Relaxed structures: P-3m1 PtSe2(0001) on Fd-3m LiGa(111)

4 cells of PtSe2(0001) on 3 of LiGa(111), with [2-1-10] along [1-21]; the film is strained by +0.8% and +0.8% in the plane and −1.2% along its normal. The learned potential PET-MAD placed the film on the substrate, for up to three pairs of terminations. DFT then relaxed up to 6 Å on each side of the interface, with the rest of the substrate held and the rest of the film rigid, and the same atoms of each slab alone.

The interface (24 Ga, 24 Li, 12 Pt and 24 Se atoms), relaxed in r2SCAN+rVV10:
84
Lattice="0 7.5188 0 -6.5115 -3.7594 0 0 0 43.2" pbc="T T F"
Li -4.344 0.001 7.547
Li -0.003 0.001 7.547
Li -2.174 3.76 7.547
Ga -2.172 1.25 8.59
Ga -4.342 5.01 8.59
Ga -0.001 5.01 8.59
Ga -4.341 2.504 9.303
Ga 0 2.504 9.303
Ga -2.17 6.263 9.303
Li -4.344 -0.002 10.281
Li -0.003 -0.002 10.281
Li -2.173 3.758 10.281
Li -4.346 -2.509 11.234
Li -2.175 1.251 11.234
Li -0.005 5.01 11.234
Ga -4.342 2.504 12.112
Ga -0.001 2.504 12.112
Ga -2.171 6.263 12.112
Ga -4.341 0 12.999
Ga 0 0 12.999
Ga -2.171 3.759 12.999
Li -4.341 -2.506 13.885
Li -2.171 1.253 13.885
Li 0 5.013 13.885
Li -2.171 -1.253 14.771
Li -4.341 2.506 14.771
Li 0 2.506 14.771
Ga -4.341 0 15.658
Ga 0 0 15.658
Ga -2.171 3.759 15.658
Ga -2.167 1.252 16.501
Ga -6.508 1.253 16.561
Ga -4.337 5.012 16.607
Li -2.147 -1.22 17.377
Li -4.319 2.471 17.378
Li -0.036 2.509 17.376
Li -4.363 -0.02 18.513
Li -6.479 3.757 18.508
Li -2.18 3.796 18.514
Ga -2.169 1.257 19.119
Ga -6.511 1.258 19.261
Ga -4.34 -2.502 19.35
Ga -2.128 -1.155 19.962
Ga -4.28 2.428 19.963
Ga -0.1 2.502 19.963
Li -4.488 -0.549 21.509
Li -5.966 3.914 21.502
Li -2.574 4.171 21.508
Se -1.51 -0.77 22.427
Se -4.258 1.693 22.427
Se -0.753 2.843 22.426
Se -4.345 -2.506 23.037
Pt -2.175 1.254 23.891
Pt -5.422 -0.618 24.144
Pt -5.444 3.138 24.142
Pt -2.17 5.002 24.145
Se -0.002 5.014 25.256
Se -3.357 -0.363 25.378
Se -0.184 1.039 25.377
Se -2.98 3.087 25.378
Se -4.343 -2.502 27.831
Se -1.088 -0.622 27.831
Se -4.343 1.258 27.831
Se -1.088 3.138 27.831
Pt -5.429 -0.621 29.118
Pt -2.174 1.259 29.118
Pt -5.429 3.139 29.118
Pt -2.174 5.019 29.118
Se -3.258 -0.621 30.403
Se -0.003 1.259 30.403
Se -3.258 3.139 30.403
Se -0.003 5.018 30.403
Se -4.34 1.252 33.09
Se -1.084 3.132 33.09
Se -4.34 5.012 33.09
Se -1.084 6.892 33.09
Pt -5.425 -0.627 34.361
Pt -2.169 1.253 34.361
Pt -5.425 3.133 34.361
Pt -2.169 5.012 34.361
Se -6.51 -2.507 35.651
Se -3.254 -0.627 35.651
Se -6.51 1.252 35.651
Se -3.254 3.132 35.651

The strained slab of P-3m1 PtSe2(0001) alone (12 Pt and 24 Se atoms), relaxed in r2SCAN+rVV10:
36
Lattice="0 7.5188 0 -6.5115 -3.7594 0 0 0 26.88" pbc="T T F"
Se -4.344 -2.5 6.906
Se -1.089 -0.62 6.906
Se -4.346 1.26 6.906
Se -1.088 3.14 6.906
Pt -5.429 -0.62 8.198
Pt -2.174 1.261 8.196
Pt -5.43 3.14 8.198
Pt -2.173 5.02 8.197
Se -3.259 -0.621 9.469
Se -0.005 1.258 9.469
Se -3.26 3.139 9.469
Se -0.004 5.018 9.47
Se -4.346 -2.494 12.153
Se -1.09 -0.615 12.153
Se -4.346 1.265 12.153
Se -1.09 3.145 12.153
Pt -5.432 -0.613 13.441
Pt -2.176 1.266 13.441
Pt -5.432 3.146 13.441
Pt -2.176 5.026 13.441
Se -3.26 -0.614 14.725
Se -0.005 1.266 14.725
Se -3.26 3.146 14.725
Se -0.005 5.025 14.725
Se -4.342 -2.5 17.413
Se -1.087 -0.62 17.413
Se -4.342 1.26 17.413
Se -1.087 3.139 17.413
Pt -5.427 -0.62 18.684
Pt -2.171 1.26 18.684
Pt -5.427 3.14 18.684
Pt -2.171 5.019 18.684
Se -3.256 -0.62 19.974
Se -0.001 1.26 19.974
Se -3.256 3.139 19.974
Se -0.001 5.019 19.974
